Relaxed structures from a DFT study of one He atom on free-standing graphene with a divacancy whose 4 rim atoms are replaced by N

They can include metastable forms, forms that only their symmetry keeps from distorting, and reference structures, such as a clean host or a free molecule. Many lattices were held, and may come from another functional. Learned potentials proposed many of the starting structures, and made any amorphous part.

A sheet (66 C, 1 He and 4 N atoms), relaxed in r2SCAN+rVV10:
71
Lattice="14.7365 0 0 -7.3683 12.7622 0 0 0 14" pbc="T T F"
N 1.864 0.419 5.506
C 1.864 1.742 5.534
N -0.57 1.825 5.5
C 0.575 2.486 5.532
C 4.284 0.373 5.623
C 4.302 1.784 5.619
C 3.076 2.492 5.602
C 5.541 2.483 5.643
C 12.986 2.47 5.591
C -1.82 3.897 5.62
C 0.618 3.91 5.601
C 3.075 3.906 5.629
C -0.607 4.619 5.618
C 1.844 4.617 5.628
C 11.68 4.598 5.648
C -0.622 6.042 5.643
C -1.86 12.415 5.65
C -4.356 12.482 5.596
C 9.221 0.337 5.681
C 11.716 0.271 5.727
C 6.752 0.35 5.66
C 9.246 1.749 5.675
C 11.745 1.72 5.659
C 6.77 1.768 5.657
C 10.506 2.436 5.662
C 8.01 2.463 5.666
C 5.536 3.893 5.654
C 8 3.882 5.666
C 10.47 3.87 5.653
C 4.301 4.605 5.651
C 6.769 4.593 5.668
C 9.234 4.583 5.665
C -3.074 6.023 5.66
C 1.836 6.029 5.651
C 4.295 6.022 5.669
C 6.759 6.011 5.682
C 9.217 6.005 5.676
C -1.856 6.748 5.658
C 0.601 6.742 5.654
C 3.066 6.731 5.669
C 5.525 6.724 5.685
C 7.983 6.711 5.691
C 10.434 6.73 5.673
C 3.059 8.148 5.685
C 5.517 8.136 5.706
C 7.968 8.134 5.714
C -4.32 8.155 5.683
C -1.874 8.17 5.668
C 0.591 8.16 5.669
C 4.286 8.847 5.706
C 6.742 8.842 5.729
C -3.11 8.882 5.678
C -0.639 8.87 5.668
C 1.824 8.86 5.683
C 9.181 8.856 5.709
C -5.625 10.283 5.733
C -3.145 10.317 5.667
C -0.65 10.29 5.667
C 1.819 10.27 5.691
C 4.285 10.261 5.728
C -4.384 11.032 5.665
C -1.885 11.004 5.656
C 0.591 10.985 5.677
C 3.059 10.969 5.713
C 0.609 12.402 5.673
C 3.077 12.38 5.706
C 6.785 10.267 5.792
N 7.931 10.929 5.82
C 5.497 11.011 5.79
N 5.497 12.334 5.813
He 14.06 0.757 8.5

A sheet (66 C, 1 He and 4 N atoms), relaxed in r2SCAN+rVV10:
71
Lattice="14.7365 0 0 -7.3683 12.7622 0 0 0 14" pbc="T T F"
N 1.868 0.422 5.603
C 1.866 1.744 5.634
N -0.568 1.828 5.604
C 0.578 2.488 5.634
C 4.287 0.377 5.733
C 4.305 1.788 5.727
C 3.079 2.495 5.708
C 12.989 2.474 5.705
C -1.817 3.901 5.733
C 0.621 3.913 5.709
C 3.078 3.91 5.737
C -0.604 4.622 5.727
C 1.847 4.62 5.737
C -4.352 12.486 5.704
C 9.224 0.342 5.804
C 6.755 0.355 5.775
C 11.748 1.725 5.784
C 6.773 1.772 5.772
C 9.249 1.753 5.796
C 10.509 2.44 5.784
C 5.545 2.487 5.754
C 8.014 2.467 5.784
C 5.539 3.897 5.766
C 8.003 3.887 5.784
C 10.474 3.875 5.771
C 4.305 4.609 5.763
C 6.773 4.597 5.783
C 9.238 4.588 5.783
C 11.684 4.602 5.763
C -3.07 6.027 5.775
C -0.618 6.045 5.754
C 1.839 6.032 5.763
C 4.298 6.026 5.784
C 6.763 6.015 5.801
C 9.22 6.009 5.795
C 0.605 6.746 5.766
C 3.069 6.735 5.784
C 5.529 6.729 5.805
C 7.986 6.716 5.813
C 10.438 6.734 5.792
C -1.852 6.752 5.772
C 5.521 8.141 5.831
C 7.971 8.139 5.841
C -4.316 8.159 5.804
C -1.87 8.174 5.784
C 0.595 8.164 5.784
C 3.063 8.152 5.805
C -3.106 8.886 5.796
C -0.636 8.874 5.784
C 1.828 8.864 5.801
C 4.29 8.852 5.831
C 9.185 8.86 5.835
C -3.141 10.321 5.783
C -0.646 10.294 5.783
C 1.823 10.274 5.814
C -4.38 11.036 5.783
C -1.881 11.008 5.771
C 0.594 10.989 5.795
C 3.063 10.973 5.841
C -1.857 12.419 5.763
C 0.613 12.406 5.792
C 3.081 12.384 5.835
C 11.72 0.276 5.863
C 6.746 8.848 5.86
C -5.621 10.287 5.863
C 4.289 10.266 5.86
C 6.79 10.273 5.934
C 5.502 11.017 5.934
N 7.936 10.933 5.964
N 5.5 12.339 5.964
He 0.277 0.457 8.397

A sheet (66 C, 1 He and 4 N atoms), relaxed in r2SCAN+rVV10:
71
Lattice="14.7365 0 0 -7.3683 12.7622 0 0 0 14" pbc="T T F"
He 7.098 12.285 5.597
N 1.868 0.423 8.043
N -0.568 1.829 8.044
C 1.867 1.746 8.073
C 0.578 2.49 8.073
C 3.079 2.496 8.146
C 12.989 2.475 8.144
C 0.622 3.915 8.146
C -4.352 12.487 8.144
C 9.225 0.343 8.244
C 4.287 0.378 8.172
C 6.755 0.356 8.215
C 11.748 1.726 8.224
C 4.305 1.789 8.165
C 6.774 1.773 8.211
C 9.249 1.754 8.236
C 10.509 2.441 8.224
C 5.545 2.488 8.193
C 8.014 2.469 8.224
C -1.817 3.902 8.172
C 3.078 3.911 8.175
C 5.54 3.898 8.205
C 8.004 3.888 8.223
C 10.474 3.876 8.211
C -0.603 4.623 8.165
C 1.847 4.622 8.175
C 4.305 4.61 8.201
C 6.773 4.598 8.223
C 9.238 4.589 8.223
C 11.684 4.603 8.203
C -3.07 6.028 8.215
C -0.618 6.046 8.193
C 1.84 6.033 8.201
C 4.299 6.027 8.223
C 6.763 6.016 8.241
C 9.22 6.011 8.235
C 0.606 6.747 8.205
C 3.07 6.736 8.223
C 5.529 6.73 8.244
C 10.438 6.735 8.232
C -1.852 6.753 8.211
C -4.316 8.16 8.244
C -1.869 8.175 8.224
C 0.596 8.165 8.223
C 3.063 8.153 8.244
C -3.105 8.888 8.236
C -0.635 8.875 8.223
C 1.829 8.865 8.241
C -3.141 10.322 8.223
C -0.645 10.295 8.223
C -4.38 11.037 8.223
C -1.881 11.009 8.211
C 0.595 10.99 8.236
C -1.856 12.42 8.203
C 0.613 12.408 8.232
C 11.72 0.277 8.303
C 7.986 6.717 8.253
C 5.521 8.142 8.27
C 7.972 8.14 8.28
C 6.747 8.849 8.299
C 4.29 8.852 8.27
C 9.185 8.861 8.274
C -5.621 10.289 8.302
C 1.824 10.275 8.253
C 4.289 10.267 8.299
C 3.063 10.974 8.28
C 3.081 12.385 8.275
C 6.79 10.274 8.373
N 7.936 10.934 8.402
C 5.502 11.018 8.373
N 5.501 12.34 8.403
